Relaxed point defects in LuZnAsO (R-3m)

Each is one defect in a periodic cell, named by the atoms that it adds and removes. Nearby atoms may have rearranged, and its site needn't be the most stable one. Unless it was free, the lattice is the bulk crystal's, which may come from another functional.

One O vacancy (As14Lu14O13Zn14, charge +2), loosely relaxed in r2SCAN+rVV10:
55
Lattice="-9.6986 -3.3597 0 -7.7589 6.7194 0 -1.9397 -1.1199 -10.1194" pbc="T T T"
O -3.872 -0.173 -9.434
O -13.432 3.448 -9.425
O -9.866 3.454 -9.448
O -9.749 -3.373 -9.284
O -15.505 -0.001 -9.256
O -7.732 -0.031 -9.273
O -11.623 0.054 -9.272
Lu -11.638 -2.249 -8.768
Lu -7.761 -2.239 -8.76
Lu -17.463 1.128 -8.771
Lu -13.556 1.123 -8.764
Lu -9.702 1.129 -8.762
Lu -5.821 1.093 -8.764
Lu -11.638 4.48 -8.582
As -13.565 -1.171 -6.82
As -9.69 -1.138 -6.795
As -5.83 -1.104 -6.759
As -15.527 2.234 -6.82
As -11.624 2.241 -6.761
As -7.789 2.245 -6.819
As -9.679 5.601 -6.776
Zn -5.808 3.336 -5.996
Zn -9.683 -3.35 -5.89
Zn -11.636 -0.014 -5.949
Zn -7.779 0.025 -5.887
Zn -3.869 -0.027 -5.879
Zn -13.593 3.359 -5.941
Zn -9.687 3.378 -5.874
Zn -13.503 -1.182 -4.217
Zn -9.69 -1.142 -4.183
Zn -5.805 -1.092 -4.164
Zn -15.592 2.2 -4.22
Zn -11.637 2.331 -4.191
Zn -7.792 2.258 -4.189
Zn -9.695 5.601 -4.228
As -11.62 0.08 -3.363
As -13.663 3.349 -3.354
As -5.76 3.303 -3.389
As -7.764 0.018 -3.311
As -9.751 -3.38 -3.2
As -3.817 -0.033 -3.183
As -9.697 3.435 -3.183
Lu -11.637 -1.957 -1.458
Lu -11.89 4.336 -1.455
Lu -7.508 4.343 -1.465
Lu -7.813 -2.229 -1.35
Lu -13.57 1.116 -1.333
Lu -5.797 1.072 -1.345
Lu -9.661 1.166 -1.343
O -5.891 -1.172 -0.817
O -9.705 -1.029 -0.823
O -15.462 2.206 -0.828
O -11.673 2.202 -0.824
O -7.671 2.209 -0.821
O -3.886 2.285 -0.825

One As vacancy (As13Lu14O14Zn14, charge -3), loosely relaxed in r2SCAN+rVV10:
55
Lattice="-9.6986 -3.3597 0 -7.7589 6.7194 0 -1.9397 -1.1199 -10.1194" pbc="T T T"
O -9.644 -3.382 -9.3
O -7.743 -0.023 -9.251
O -3.958 0.008 -9.283
O -13.582 3.327 -9.262
O -9.705 3.255 -9.348
O -15.48 -0.028 -9.244
O -11.63 -0.013 -9.242
Lu -17.441 1.114 -8.776
Lu -9.698 1.081 -8.751
Lu -11.641 -2.435 -8.71
Lu -7.746 -2.285 -8.747
Lu -13.528 1.093 -8.7
Lu -5.851 1.128 -8.731
Lu -11.62 4.48 -8.746
As -5.954 -1.085 -6.753
As -15.435 2.157 -6.759
As -11.449 2.341 -6.754
Zn -9.653 5.131 -6.804
As -13.519 -1.337 -6.725
As -9.76 -1.266 -6.749
As -8.062 2.467 -6.718
Zn -9.815 -3.651 -5.984
Zn -3.731 -0.387 -5.998
Zn -11.681 0.054 -5.997
Zn -7.905 0.12 -5.972
Zn -5.857 3.183 -6.025
Zn -13.505 3.332 -5.96
Zn -9.692 5.519 -4.354
Zn -11.504 2.29 -4.266
Zn -9.708 -1.207 -4.185
Zn -5.818 -1.099 -4.179
Zn -15.517 2.227 -4.185
Zn -3.864 2.16 -4.175
Zn -7.876 2.313 -4.237
As -11.63 0.017 -3.322
As -7.787 0.024 -3.331
As -13.538 3.347 -3.318
As -5.823 3.322 -3.335
As -9.697 -3.397 -3.219
As -3.858 -0.036 -3.216
As -9.704 3.39 -3.175
Lu -7.751 -2.262 -1.362
Lu -7.768 4.444 -1.367
Lu -13.556 1.112 -1.324
Lu -9.695 1.109 -1.305
Lu -5.798 1.092 -1.339
Lu -1.945 1.101 -1.348
Lu -11.604 4.47 -1.329
O -9.692 -1.161 -0.77
O -5.822 -1.132 -0.808
O -7.726 2.135 -0.811
O -15.47 2.211 -0.832
O -11.645 2.198 -0.771
O -3.901 2.263 -0.802
O -9.683 5.618 -0.79

One As vacancy (As13Lu14O14Zn14, charge +1), loosely relaxed in r2SCAN+rVV10:
55
Lattice="-9.6986 -3.3597 0 -7.7589 6.7194 0 -1.9397 -1.1199 -10.1194" pbc="T T T"
O -9.782 -3.427 -9.256
O -15.488 -0.019 -9.301
O -11.632 0.032 -9.29
O -7.758 0.001 -9.257
O -3.787 -0.037 -9.261
O -13.615 3.361 -9.291
O -9.706 3.462 -9.261
Lu -11.629 -2.175 -8.82
Lu -17.4 1.063 -8.819
Lu -13.574 1.128 -8.772
Lu -5.81 1.127 -8.755
Lu -11.703 4.461 -8.813
Lu -7.762 -2.244 -8.746
Lu -9.701 1.132 -8.746
As -9.717 -1.274 -6.769
As -13.46 -1.213 -6.777
As -5.695 -1.042 -6.775
As -15.63 2.173 -6.769
As -7.885 2.316 -6.776
As -11.581 2.377 -6.776
Zn -10.105 -3.641 -6.003
Zn -3.467 -0.204 -5.992
Zn -13.664 3.38 -5.952
Zn -9.69 3.841 -6.003
Zn -7.777 -0.004 -5.898
Zn -11.571 0.075 -5.936
Zn -5.787 3.233 -5.941
Zn -13.56 -1.122 -4.21
Zn -9.697 -1.15 -4.2
Zn -5.806 -1.097 -4.205
Zn -15.535 2.214 -4.208
Zn -7.783 2.243 -4.211
Zn -11.637 2.258 -4.209
Zn -9.709 5.597 -4.125
As -9.706 -3.373 -3.328
As -11.626 0.01 -3.326
As -7.76 0.005 -3.317
As -3.869 0.009 -3.329
As -5.819 3.338 -3.32
As -13.591 3.371 -3.339
As -9.701 3.376 -3.327
Lu -13.553 1.104 -1.392
Lu -9.691 1.147 -1.374
Lu -1.924 1.115 -1.359
Lu -11.668 4.478 -1.382
Lu -7.758 4.501 -1.356
Lu -7.765 -2.248 -1.348
Lu -5.822 1.13 -1.333
O -9.686 -1.087 -0.855
O -15.482 2.214 -0.855
O -5.865 -1.13 -0.8
O -11.634 2.245 -0.83
O -3.856 2.201 -0.805
O -7.748 2.273 -0.802
O -9.738 5.582 -0.839

One As vacancy (As13Lu14O14Zn14, charge -1), loosely relaxed in r2SCAN+rVV10:
55
Lattice="-9.6986 -3.3597 0 -7.7589 6.7194 0 -1.9397 -1.1199 -10.1194" pbc="T T T"
O -9.65 -3.345 -9.355
O -15.495 -0.005 -9.261
O -3.844 0.013 -9.284
O -11.644 0.054 -9.265
O -13.569 3.37 -9.269
O -9.7 3.361 -9.292
O -7.719 -0.003 -9.237
Lu -11.608 -2.223 -8.818
Lu -7.738 -2.249 -8.771
Lu -17.447 1.11 -8.815
Lu -11.618 4.494 -8.793
Lu -13.59 1.141 -8.737
Lu -9.695 1.105 -8.742
Lu -5.8 1.143 -8.746
As -9.717 -1.345 -6.758
As -15.697 2.198 -6.753
As -13.456 -1.243 -6.737
As -5.662 -1.032 -6.745
As -7.922 2.334 -6.738
As -11.574 2.385 -6.745
Zn -10.549 -3.864 -6.581
Zn -9.742 3.997 -6.118
Zn -3.372 -0.303 -6.032
Zn -7.784 -0.015 -5.885
Zn -11.542 0.055 -5.935
Zn -5.793 3.252 -5.946
Zn -13.691 3.376 -5.948
Zn -13.556 -1.161 -4.172
Zn -9.696 -1.223 -4.205
Zn -5.758 -1.07 -4.165
Zn -15.591 2.256 -4.216
Zn -11.59 2.279 -4.182
Zn -7.823 2.276 -4.172
Zn -9.69 5.603 -4.177
As -11.611 0.016 -3.325
As -7.766 0.007 -3.327
As -13.589 3.366 -3.341
As -5.815 3.351 -3.329
As -9.711 -3.382 -3.222
As -3.859 0.016 -3.196
As -9.703 3.386 -3.191
Lu -7.75 -2.238 -1.398
Lu -13.555 1.116 -1.359
Lu -1.914 1.117 -1.37
Lu -11.622 4.501 -1.364
Lu -7.761 4.488 -1.37
Lu -5.788 1.123 -1.331
Lu -9.694 1.161 -1.348
O -9.677 -1.076 -0.846
O -5.813 -1.109 -0.814
O -15.474 2.212 -0.848
O -11.665 2.229 -0.79
O -7.713 2.202 -0.789
O -3.871 2.273 -0.791
O -9.696 5.605 -0.798

One As vacancy (As13Lu14O14Zn14, charge -2, atomic moments summing to 0.6 μB), loosely relaxed in r2SCAN+rVV10:
55
Lattice="-9.6986 -3.3597 0 -7.7589 6.7194 0 -1.9397 -1.1199 -10.1194" pbc="T T T"
O -9.711 3.248 -9.364
O -9.665 -3.391 -9.293
O -15.492 -0.026 -9.254
O -3.925 0.01 -9.284
O -13.586 3.331 -9.265
O -11.642 -0.018 -9.246
O -7.736 -0.029 -9.244
Lu -11.636 -2.384 -8.751
Lu -17.457 1.096 -8.807
Lu -9.705 1.079 -8.757
Lu -11.614 4.481 -8.782
Lu -7.741 -2.279 -8.749
Lu -13.545 1.105 -8.714
Lu -5.842 1.13 -8.737
As -9.746 -1.272 -6.755
As -5.849 -1.065 -6.753
As -15.519 2.149 -6.754
As -11.46 2.394 -6.755
As -13.495 -1.288 -6.735
As -8.039 2.44 -6.733
Zn -9.665 4.984 -6.742
Zn -11.635 0.087 -5.985
Zn -5.85 3.175 -5.993
Zn -13.559 3.329 -5.976
Zn -9.878 -3.605 -5.889
Zn -3.659 -0.271 -5.931
Zn -7.855 0.089 -5.95
Zn -11.526 2.292 -4.267
Zn -9.698 5.498 -4.29
Zn -9.705 -1.195 -4.177
Zn -5.816 -1.108 -4.178
Zn -15.518 2.212 -4.177
Zn -3.862 2.178 -4.174
Zn -7.882 2.301 -4.244
As -11.629 0.02 -3.329
As -7.78 0.019 -3.335
As -13.55 3.343 -3.327
As -5.829 3.309 -3.334
As -9.703 -3.399 -3.233
As -3.86 -0.033 -3.233
As -9.71 3.365 -3.171
Lu -7.748 -2.263 -1.362
Lu -1.946 1.105 -1.354
Lu -7.772 4.428 -1.382
Lu -13.558 1.107 -1.335
Lu -9.697 1.112 -1.315
Lu -5.802 1.087 -1.331
Lu -11.61 4.462 -1.334
O -9.688 -1.151 -0.798
O -5.828 -1.14 -0.805
O -7.724 2.126 -0.814
O -15.481 2.207 -0.849
O -11.655 2.2 -0.776
O -3.895 2.253 -0.805
O -9.691 5.615 -0.81

One As vacancy (As13Lu14O14Zn14, charge -4, atomic moments summing to 0.5 μB), relaxed in r2SCAN+rVV10:
55
Lattice="-9.6986 -3.3597 0 -7.7589 6.7194 0 -1.9397 -1.1199 -10.1194" pbc="T T T"
O -9.548 -3.419 -9.271
O -4.037 -0.032 -9.267
O -11.641 0.284 -9.263
O -9.719 3.21 -9.345
O -13.598 3.335 -9.265
O -15.49 -0.026 -9.246
O -7.725 -0.021 -9.243
Lu -17.502 1.1 -8.814
Lu -9.69 1.091 -8.759
Lu -11.584 4.462 -8.784
Lu -11.642 -2.748 -8.666
Lu -7.727 -2.266 -8.744
Lu -13.558 1.14 -8.72
Lu -5.855 1.136 -8.73
As -13.466 -1.325 -6.777
As -9.788 -1.278 -6.794
As -5.934 -1.074 -6.738
As -15.441 2.153 -6.741
As -11.41 2.418 -6.699
As -8.028 2.449 -6.721
Zn -9.67 5.006 -6.739
Zn -9.851 -3.673 -6.018
Zn -3.704 -0.365 -6.004
Zn -11.661 0.102 -6.034
Zn -7.915 0.087 -5.973
Zn -5.818 3.164 -6.031
Zn -13.51 3.337 -5.952
Zn -9.698 5.52 -4.322
Zn -13.546 -1.183 -4.215
Zn -9.712 -1.199 -4.229
Zn -5.815 -1.091 -4.175
Zn -15.522 2.222 -4.189
Zn -11.517 2.298 -4.225
Zn -7.884 2.298 -4.236
As -5.826 3.313 -3.359
As -11.617 0.009 -3.326
As -7.797 0.01 -3.328
As -13.564 3.358 -3.305
As -9.699 -3.376 -3.234
As -3.852 -0.009 -3.228
As -9.692 3.392 -3.15
Lu -7.774 4.519 -1.358
Lu -7.813 -2.278 -1.316
Lu -13.551 1.088 -1.333
Lu -5.787 1.099 -1.333
Lu -1.882 1.068 -1.308
Lu -9.682 1.157 -1.265
Lu -11.642 4.465 -1.343
O -15.436 2.155 -0.868
O -5.828 -1.112 -0.808
O -7.677 2.134 -0.828
O -11.697 2.214 -0.796
O -3.904 2.263 -0.803
O -9.759 5.567 -0.827
O -9.683 -1.058 -0.695

One Lu vacancy (As14Lu13O14Zn14, charge -3), relaxed in r2SCAN+rVV10:
55
Lattice="-9.6986 -3.3597 0 -7.7589 6.7194 0 -1.9397 -1.1199 -10.1194" pbc="T T T"
O -9.671 -3.327 -9.279
O -15.516 0.002 -9.286
O -11.64 -0.024 -9.278
O -7.804 0.019 -9.281
O -3.89 0.473 -9.329
O -13.989 3.11 -9.339
O -9.281 3.145 -9.336
Lu -7.777 -2.25 -8.767
Lu -11.637 -2.21 -8.766
Lu -17.412 1.13 -8.77
Lu -13.597 1.087 -8.771
Lu -9.69 1.112 -8.77
Lu -5.847 1.153 -8.774
As -5.791 -1.137 -6.907
As -11.635 2.235 -6.857
As -9.711 5.595 -6.877
As -9.698 -1.126 -6.766
As -13.589 -1.101 -6.724
As -15.526 2.236 -6.724
As -7.739 2.239 -6.742
Zn -3.877 -0.025 -5.995
Zn -13.536 3.381 -5.999
Zn -9.724 3.383 -5.995
Zn -9.75 -3.384 -5.896
Zn -11.633 0.042 -5.887
Zn -7.696 -0.034 -5.937
Zn -5.823 3.377 -5.819
Zn -5.823 -1.121 -4.302
Zn -11.627 2.197 -4.261
Zn -9.691 5.607 -4.266
Zn -9.71 -1.134 -4.201
Zn -7.78 2.239 -4.193
Zn -3.911 2.234 -4.162
Zn -15.514 2.276 -4.166
As -9.708 -3.352 -3.261
As -11.648 -0.028 -3.261
As -7.757 -0.009 -3.327
As -3.891 -0.018 -3.332
As -13.531 3.377 -3.327
As -9.718 3.372 -3.33
As -5.852 3.393 -3.238
Lu -7.716 -2.21 -1.352
Lu -13.574 1.128 -1.36
Lu -9.707 1.083 -1.355
Lu -5.858 1.144 -1.351
Lu -1.947 1.066 -1.251
Lu -11.594 4.507 -1.264
Lu -7.814 4.521 -1.255
O -5.832 -1.036 -0.852
O -11.6 2.155 -0.851
O -7.833 2.182 -0.851
O -9.712 5.596 -0.862
O -9.611 -1.137 -0.842
O -3.975 2.237 -0.848
O -15.443 2.333 -0.845

One Zn vacancy (As14Lu14O14Zn13, charge -2), loosely relaxed in r2SCAN+rVV10:
55
Lattice="-9.6986 -3.3597 0 -7.7589 6.7194 0 -1.9397 -1.1199 -10.1194" pbc="T T T"
O -9.682 -3.348 -9.342
O -15.509 0.001 -9.295
O -11.638 0.017 -9.314
O -7.748 -0.009 -9.309
O -3.91 0.027 -9.327
O -9.688 3.321 -9.325
O -13.582 3.354 -9.294
Lu -11.641 -2.259 -8.786
Lu -7.757 -2.252 -8.778
Lu -17.476 1.123 -8.773
Lu -13.57 1.12 -8.753
Lu -9.693 1.104 -8.781
Lu -5.82 1.118 -8.769
Lu -11.613 4.484 -8.758
As -9.692 5.599 -6.938
As -13.562 -1.166 -6.797
As -9.69 -1.173 -6.799
As -5.783 -1.102 -6.793
As -15.546 2.245 -6.804
As -7.79 2.248 -6.792
As -11.602 2.252 -6.793
Zn -11.626 0.001 -5.929
Zn -7.756 -0.006 -5.926
Zn -5.806 3.35 -5.94
Zn -13.58 3.354 -5.938
Zn -9.811 -3.438 -5.81
Zn -3.748 -0.075 -5.805
Zn -9.691 3.505 -5.805
Zn -9.698 -1.19 -4.154
Zn -5.766 -1.074 -4.157
Zn -3.903 2.178 -4.161
Zn -15.559 2.294 -4.17
Zn -11.571 2.256 -4.164
Zn -7.824 2.265 -4.154
As -9.805 -3.426 -3.32
As -3.773 -0.051 -3.315
As -11.652 0.003 -3.324
As -7.763 0 -3.324
As -13.565 3.363 -3.33
As -5.821 3.379 -3.337
As -9.702 3.486 -3.306
Lu -7.789 -2.252 -1.419
Lu -13.579 1.128 -1.363
Lu -5.784 1.096 -1.407
Lu -1.945 1.108 -1.4
Lu -9.696 1.156 -1.405
Lu -11.618 4.498 -1.38
Lu -7.773 4.475 -1.397
O -9.706 -1.129 -0.845
O -5.803 -1.125 -0.843
O -15.514 2.232 -0.838
O -11.646 2.236 -0.827
O -7.743 2.216 -0.847
O -3.894 2.256 -0.841
O -9.689 5.601 -0.795

One interstitial O atom (As14Lu14O15Zn14, charge -2), relaxed in r2SCAN+rVV10:
57
Lattice="-9.6986 -3.3597 0 -7.7589 6.7194 0 -1.9397 -1.1199 -10.1194" pbc="T T T"
O -9.703 5.596 -10.08
O -15.477 -0.008 -9.269
O -7.757 -0.002 -9.272
O -11.659 0.055 -9.265
O -13.615 3.326 -9.271
O -9.54 -3.287 -9.223
O -4.024 0.097 -9.229
O -9.713 3.182 -9.23
Lu -11.638 -2.433 -8.828
Lu -7.691 -2.227 -8.76
Lu -9.72 1.048 -8.767
Lu -13.58 1.118 -8.758
Lu -17.611 1.198 -8.831
Lu -5.87 1.168 -8.765
Lu -11.487 4.562 -8.834
As -13.542 -1.125 -6.803
As -9.711 -1.133 -6.808
As -5.784 -1.125 -6.806
As -15.529 2.202 -6.797
As -7.771 2.249 -6.804
As -11.648 2.272 -6.785
As -9.7 5.589 -6.737
Zn -9.679 -3.355 -5.92
Zn -11.628 0.036 -5.894
Zn -7.742 -0.006 -5.931
Zn -3.879 0.027 -5.868
Zn -9.698 3.34 -5.859
Zn -5.807 3.324 -5.895
Zn -13.605 3.364 -5.894
Zn -13.589 -1.088 -4.199
Zn -9.699 -1.104 -4.231
Zn -5.798 -1.127 -4.204
Zn -15.524 2.211 -4.221
Zn -11.658 2.246 -4.17
Zn -7.769 2.206 -4.204
Zn -9.716 5.597 -4.16
As -9.697 -3.347 -3.339
As -11.626 -0.011 -3.29
As -7.752 -0.029 -3.313
As -3.874 0.033 -3.29
As -13.616 3.363 -3.29
As -9.689 3.371 -3.284
As -5.854 3.362 -3.29
Lu -7.891 -2.313 -1.256
Lu -1.795 1.043 -1.26
Lu -13.53 1.068 -1.329
Lu -5.825 1.124 -1.339
Lu -9.68 1.189 -1.323
Lu -11.714 4.461 -1.332
Lu -7.754 4.657 -1.261
O -9.68 -0.948 -0.856
O -15.375 2.145 -0.86
O -9.859 5.52 -0.863
O -5.812 -1.094 -0.829
O -11.644 2.236 -0.827
O -7.739 2.202 -0.831
O -3.911 2.233 -0.829

One interstitial As atom (As15Lu14O14Zn14, charge +1), loosely relaxed in r2SCAN+rVV10:
57
Lattice="-9.6986 -3.3597 0 -7.7589 6.7194 0 -1.9397 -1.1199 -10.1194" pbc="T T T"
O -9.727 -3.377 -9.319
O -15.517 -0.056 -9.318
O -11.644 -0.062 -9.316
O -7.759 -0.028 -9.313
O -3.856 -0.022 -9.333
O -13.563 3.331 -9.311
O -9.681 3.333 -9.316
Lu -11.644 -2.264 -8.96
Lu -7.763 -2.293 -8.799
Lu -17.427 1.078 -8.81
Lu -13.571 1.072 -8.805
Lu -9.699 1.092 -8.792
Lu -5.831 1.065 -8.815
Lu -11.623 4.453 -8.814
As -5.847 -1.191 -6.872
As -15.428 2.156 -6.878
As -11.675 2.254 -6.885
As -13.811 -1.119 -6.789
As -9.459 -1.032 -6.761
As -7.817 2.262 -6.828
As -9.61 5.319 -6.79
As -11.655 -2.303 -6.288
Zn -9.461 -3.449 -5.878
Zn -3.987 -0.253 -5.852
Zn -11.672 0.154 -5.867
Zn -13.584 3.327 -5.894
Zn -7.57 0.095 -5.812
Zn -9.758 3.158 -5.751
Zn -5.987 3.38 -5.794
Zn -5.847 -1.174 -4.188
Zn -9.668 -1.12 -4.187
Zn -15.488 2.182 -4.175
Zn -11.664 2.214 -4.17
Zn -7.775 2.219 -4.166
Zn -3.936 2.193 -4.194
Zn -9.67 5.521 -4.155
As -9.671 -3.391 -3.337
As -3.891 -0.06 -3.322
As -11.662 -0.031 -3.342
As -7.732 -0.009 -3.283
As -13.578 3.33 -3.323
As -9.714 3.3 -3.254
As -5.842 3.333 -3.265
Lu -7.746 -2.288 -1.395
Lu -13.566 1.075 -1.373
Lu -9.696 1.1 -1.394
Lu -5.827 1.075 -1.363
Lu -1.947 1.072 -1.419
Lu -11.642 4.444 -1.359
Lu -7.743 4.45 -1.363
O -9.704 -1.163 -0.992
O -15.491 2.21 -0.857
O -11.646 2.196 -0.852
O -3.869 2.181 -0.87
O -9.694 5.571 -0.866
O -5.819 -1.176 -0.844
O -7.766 2.204 -0.838

One interstitial As atom (As15Lu14O14Zn14, charge +3), relaxed in r2SCAN+rVV10:
57
Lattice="-9.6986 -3.3597 0 -7.7589 6.7194 0 -1.9397 -1.1199 -10.1194" pbc="T T T"
O -9.727 -3.363 -9.29
O -15.509 -0.003 -9.34
O -7.72 -0.026 -9.298
O -3.857 -0.021 -9.291
O -11.633 0.069 -9.279
O -13.578 3.383 -9.315
O -9.706 3.365 -9.308
Lu -11.632 4.472 -8.878
Lu -7.777 -2.256 -8.815
Lu -11.636 -2.21 -8.788
Lu -17.459 1.081 -8.838
Lu -9.663 1.115 -8.807
Lu -5.772 1.127 -8.84
Lu -13.609 1.156 -8.845
As -13.528 -0.93 -6.883
As -7.613 2.102 -6.878
As -15.71 2.202 -6.865
As -9.692 -1.088 -6.827
As -5.81 -1.135 -6.801
As -11.623 2.267 -6.808
As -9.661 5.596 -6.777
Zn -3.858 0.297 -5.993
Zn -13.833 3.195 -5.976
Zn -9.396 3.252 -5.963
Zn -5.819 3.365 -5.893
Zn -9.719 -3.262 -5.81
Zn -7.766 -0.056 -5.797
Zn -11.573 0.033 -5.799
As -11.65 4.46 -5.521
Zn -13.592 -1.039 -4.254
Zn -9.695 -1.116 -4.224
Zn -15.596 2.172 -4.232
Zn -7.684 2.199 -4.233
Zn -5.917 -1.075 -4.008
Zn -11.633 2.15 -3.966
Zn -9.615 5.661 -4.033
As -3.891 0.059 -3.403
As -13.64 3.327 -3.392
As -9.64 3.349 -3.382
As -9.636 -3.315 -3.269
As -11.629 -0.07 -3.272
As -7.83 0.033 -3.258
As -5.819 3.348 -3.308
Lu -13.587 1.108 -1.39
Lu -5.802 1.121 -1.357
Lu -1.919 1.125 -1.359
Lu -11.65 4.489 -1.384
Lu -7.737 4.47 -1.38
Lu -7.778 -2.224 -1.335
Lu -9.689 1.145 -1.329
O -5.816 -1.143 -0.872
O -15.514 2.23 -0.868
O -7.724 2.243 -0.85
O -3.86 2.218 -0.872
O -11.646 2.272 -0.893
O -9.713 5.585 -0.904
O -9.708 -1.08 -0.823

One interstitial As atom (As15Lu14O14Zn14, charge -1), loosely relaxed in r2SCAN+rVV10:
57
Lattice="-9.6986 -3.3597 0 -7.7589 6.7194 0 -1.9397 -1.1199 -10.1194" pbc="T T T"
O -14.459 2.861 -9.596
O -9.807 -3.356 -9.283
O -15.488 -0.102 -9.304
O -7.758 0.012 -9.31
O -11.6 0.072 -9.314
O -3.774 0.275 -9.186
O -9.373 3.335 -9.195
Lu -7.875 -2.23 -8.869
Lu -13.58 1.047 -8.874
Lu -11.58 -2.084 -8.757
Lu -17.256 1.135 -8.789
Lu -5.807 1.079 -8.761
Lu -9.644 1.166 -8.781
Lu -10.979 4.837 -8.452
As -5.719 -1.12 -6.894
As -9.625 -1.021 -6.852
As -11.534 2.316 -6.888
As -13.53 -1.099 -6.774
As -15.489 2.215 -6.832
As -7.709 2.278 -6.77
As -9.437 5.754 -6.55
Zn -13.536 3.345 -6.138
Zn -7.641 0.04 -5.94
Zn -11.595 0.071 -5.941
Zn -5.766 3.345 -5.897
Zn -9.457 -3.164 -5.827
Zn -3.811 0.006 -5.849
Zn -9.636 3.431 -5.823
Zn -5.847 -1.169 -4.321
Zn -15.721 2.066 -4.315
Zn -11.674 2.254 -4.296
Zn -9.723 -1.084 -4.246
Zn -7.844 2.217 -4.207
Zn -3.894 2.184 -4.21
Zn -9.709 5.637 -4.011
As -13.803 3.23 -3.593
As -11.658 -0.004 -3.377
As -7.775 -0.021 -3.375
As -9.694 -3.317 -3.31
As -3.951 -0.057 -3.257
As -5.863 3.279 -3.296
As -9.766 3.382 -3.251
Lu -12.265 4.13 -1.681
Lu -7.928 -2.234 -1.356
Lu -13.609 0.986 -1.394
Lu -5.838 1.089 -1.367
Lu -9.673 1.185 -1.389
Lu -1.908 1.22 -1.278
Lu -7.615 4.487 -1.281
O -6.122 -1.07 -0.952
O -11.71 1.979 -0.967
O -15.385 2.255 -0.861
O -9.698 -0.997 -0.846
O -3.883 2.192 -0.837
O -7.723 2.253 -0.839
O -8.835 6.094 -0.559
As -10.655 5.06 -0.018

One interstitial As atom (As15Lu14O14Zn14, charge -3), loosely relaxed in r2SCAN+rVV10:
57
Lattice="-9.6986 -3.3597 0 -7.7589 6.7194 0 -1.9397 -1.1199 -10.1194" pbc="T T T"
As -9.703 5.593 -10.112
O -9.712 -2.068 -9.669
O -5.02 -0.677 -9.68
O -8.504 2.711 -9.696
O -7.773 0.002 -9.255
O -15.324 -0.141 -9.179
O -11.601 0.223 -9.193
O -13.807 3.271 -9.192
Lu -7.725 -2.105 -8.802
Lu -11.597 -1.995 -8.783
Lu -17.255 0.969 -8.772
Lu -9.607 1.046 -8.812
Lu -5.966 1.087 -8.811
Lu -11.878 4.39 -8.793
Lu -13.57 1.123 -8.745
As -9.663 5.632 -7.172
As -11.578 2.264 -6.881
As -13.596 -1.169 -6.782
As -15.577 2.301 -6.799
As -9.68 -1.156 -6.674
As -5.822 -1.062 -6.674
As -7.752 2.204 -6.682
Zn -11.646 0.023 -5.951
Zn -13.567 3.359 -5.959
Zn -9.662 3.494 -5.994
Zn -3.746 -0.073 -5.918
Zn -15.505 0.054 -5.902
Zn -9.814 -3.409 -5.783
Zn -7.795 -0.016 -5.742
Zn -11.605 2.254 -4.34
Zn -9.595 5.652 -4.324
Zn -3.893 2.182 -4.188
Zn -15.648 2.31 -4.175
Zn -9.74 -1.248 -4.095
Zn -5.839 -1.117 -4.127
Zn -7.76 2.218 -4.131
As -11.654 0.036 -3.4
As -13.575 3.304 -3.413
As -9.724 3.404 -3.413
As -3.825 -0.065 -3.286
As -5.803 3.407 -3.307
As -7.827 -0.023 -3.199
As -9.74 -3.398 -2.944
Lu -7.521 -2.156 -1.299
Lu -5.828 1.119 -1.345
Lu -13.444 1.153 -1.276
Lu -9.795 1.211 -1.28
Lu -2.141 1.271 -1.316
Lu -7.799 4.239 -1.313
Lu -11.671 4.344 -1.286
O -5.593 -1.03 -0.901
O -7.796 2.016 -0.898
O -4.068 2.378 -0.906
O -11.637 2.236 -0.834
O -10.857 -0.481 -0.417
O -14.381 2.916 -0.406
O -9.676 4.253 -0.395

One interstitial As atom (As15Lu14O14Zn14, charge +2, atomic moments summing to 0.6 μB), loosely relaxed in r2SCAN+rVV10:
57
Lattice="-9.6986 -3.3597 0 -7.7589 6.7194 0 -1.9397 -1.1199 -10.1194" pbc="T T T"
O -9.705 -3.357 -9.303
O -15.504 0.007 -9.32
O -11.626 0.034 -9.295
O -7.733 -0.014 -9.304
O -3.866 -0.022 -9.292
O -13.572 3.381 -9.316
O -9.719 3.377 -9.298
Lu -11.645 4.479 -8.901
Lu -7.772 -2.255 -8.815
Lu -11.631 -2.218 -8.794
Lu -17.458 1.091 -8.816
Lu -13.587 1.148 -8.829
Lu -9.658 1.114 -8.804
Lu -5.784 1.123 -8.816
As -13.568 -0.992 -6.873
As -7.635 2.144 -6.866
As -15.639 2.203 -6.855
As -9.72 -1.074 -6.821
As -5.946 -1.098 -6.811
As -11.593 2.122 -6.837
As -9.539 5.667 -6.786
As -11.657 4.455 -6.03
Zn -3.855 0.267 -5.889
Zn -13.781 3.159 -5.867
Zn -9.409 3.277 -5.882
Zn -5.823 3.366 -5.865
Zn -9.601 -3.229 -5.786
Zn -11.631 -0.07 -5.76
Zn -7.857 0.011 -5.771
Zn -13.592 -1.066 -4.18
Zn -9.705 -1.102 -4.163
Zn -15.58 2.206 -4.172
Zn -7.709 2.207 -4.166
Zn -5.87 -1.107 -4.13
Zn -11.631 2.215 -4.087
Zn -9.658 5.636 -4.137
As -3.891 0.037 -3.358
As -9.68 -3.324 -3.267
As -11.638 -0.012 -3.261
As -7.785 0.01 -3.254
As -13.62 3.341 -3.334
As -9.661 3.361 -3.341
As -5.82 3.363 -3.297
Lu -7.777 -2.242 -1.352
Lu -13.582 1.127 -1.37
Lu -5.796 1.119 -1.36
Lu -1.929 1.131 -1.37
Lu -11.648 4.486 -1.401
Lu -7.75 4.474 -1.372
Lu -9.677 1.144 -1.345
O -5.814 -1.138 -0.867
O -3.864 2.235 -0.853
O -11.633 2.265 -0.874
O -9.712 5.593 -0.93
O -9.709 -1.1 -0.832
O -15.521 2.224 -0.849
O -7.722 2.249 -0.845
